Relaxed surfaces of BaGa2SiS6 (P1)

Miller indices refer to the conventional cell with roughly a = 6.2 Å, b = 6.3 Å, c = 6.4 Å, alpha = 99.3°, beta = 103.8°, gamma = 98.2°. A slab's termination, or an adsorbate's site, needn't be the most stable one. Unless it was free, the lattice is the bulk crystal's, which may come from another functional.

A (010) slab (3 Ba, 6 Ga, 18 S and 3 Si atoms), relaxed in r2SCAN with the first 14 atoms held:
30
Lattice="6.1667 0 0 1.5568 6.2217 0 0 0 33.1284" pbc="T T F"
Ba 5.311 1.269 12.393
S 1.199 4.027 13.107
S 2.198 0.731 13.961
Ga 2.326 2.847 14.745
S 4.49 3.359 15.056
Ga 4.448 5.55 15.587
S 5.02 0.149 16.001
S 1.322 2.994 16.808
Si 1.407 5.05 17.337
S 3.409 5.677 17.627
Ba 4.437 2.523 18.454
S 6.492 5.281 19.168
S 1.324 1.985 20.022
Ga 1.452 4.102 20.806
S 4.437 5.74 7.86
S 5.356 2.273 8.615
Ga 3.414 1.349 8.881
Ga 5.265 4.366 9.429
S 7.405 5.165 9.935
S 2.152 1.783 10.704
Si 2.253 3.852 11.248
S 4.279 4.397 11.518
S 3.617 4.673 21.069
Ga 2.011 0.641 21.698
S 4.194 1.351 21.977
S 6.704 4.238 22.911
Si 5.091 0.102 23.492
S 0.963 0.73 23.745
Ba 3.729 3.812 24.114
S 4.062 0.193 25.26

A (110) slab (3 Ba, 6 Ga, 18 S and 3 Si atoms), relaxed in r2SCAN with the first 10 atoms held:
30
Lattice="6.4135 0 0 -0.4921 9.3616 0 0 0 26.7775" pbc="T T F"
S 6.055 2.228 11.773
S 4.679 5.915 12.227
Ga 2.595 5.11 12.573
Ba 3.401 9.132 12.903
S 2.696 3.005 13.491
Si 0.681 2.345 13.625
Ga 5.871 5.634 14.122
S 1.573 6.414 14.088
S 0.719 0.317 14.304
S 6 3.521 15.004
S 0.331 6.735 7.881
S 6.135 1.401 8.288
Ga 4.275 0.431 8.953
S 3.533 7.631 9.117
Ba 5.107 4.557 9.442
Si 1.46 7.061 9.528
S 2.968 1.936 9.845
Ga 0.902 1.046 10.201
S 1.759 5.098 10.418
S 0.691 8.343 11.087
S 4.56 6.886 15.53
S 3.609 1.226 16.193
Ga 1.603 0.215 16.53
Ba 2.32 4.519 16.756
S 1.122 7.474 17.369
Si 5.511 6.769 17.488
Ga 5.063 0.504 17.686
S 0.523 1.624 17.908
S 5.519 4.829 18.128
S 4.318 7.986 18.79

A (100) slab (3 Ba, 6 Ga, 18 S and 3 Si atoms), relaxed in r2SCAN with the first 14 atoms held:
30
Lattice="6.2507 0 0 -1.031 6.3301 0 0 0 32.6471" pbc="T T F"
Ga 2.18 1.322 12.53
S 1.22 3.309 12.993
Ba 4.354 4.654 13.777
S 2.449 0.036 14.44
S 5.313 1.594 15.211
Si 3.34 1.234 15.955
S 2.426 3.127 16.266
Ga 0.257 2.671 16.872
S 5.34 4.593 17.108
S 3.467 0.146 17.768
Ga 0.287 5.995 18.407
S 0.358 1.652 18.87
Ba 3.492 2.997 19.654
S 0.556 4.709 20.317
S 3.235 1.567 8.232
Ba 6.191 0.318 8.583
S -0.292 3.402 9.179
Si 3.917 2.811 9.75
S 2.95 4.701 9.934
Ga 0.967 4.259 10.986
S -0.167 6.192 11.384
S 4.228 1.871 11.639
S 3.418 6.309 21.073
Si 1.463 5.947 21.845
S 1.527 1.478 22.024
Ga 5.651 1.087 22.802
S 4.423 2.961 22.927
S 1.543 4.741 23.564
Ga -0.664 4.606 23.772
S 4.57 6.279 24.717

A (001) slab (3 Ba, 6 Ga, 18 S and 3 Si atoms), relaxed in r2SCAN with the first 13 atoms held:
30
Lattice="6.1667 0 0 -0.8741 6.1893 0 0 0 33.0951" pbc="T T F"
S 1.515 0.165 13.01
S 4.337 2.045 13.993
Ga 2.208 1.473 14.712
S 1.169 3.496 15.002
Si 5.334 3.085 15.557
S 4.252 4.925 15.702
S 2.25 0.509 16.751
Ga 0.086 0.101 17.189
S 5.249 2.15 17.463
Ba 2.197 3.667 18.258
S 5.251 5.093 19.103
S 2.78 0.784 20.085
Ga 0.652 0.212 20.805
S -0.387 3.201 7.854
S 2.519 4.752 8.52
Ga 3.86 3.062 8.931
Si 0.604 4.328 9.362
S -0.484 6.141 9.606
S 3.699 1.68 10.595
Ga 1.512 1.318 11.066
S 0.639 3.423 11.291
Ba 3.77 5.019 12.472
S 5.781 2.246 20.945
Si 3.778 1.906 21.603
S 2.759 3.776 21.576
S -0.24 5.515 22.872
Ga 3.721 5.055 23.349
S 3.707 1.019 23.503
Ba 0.742 2.675 24.059
S 3.42 3.99 25.195
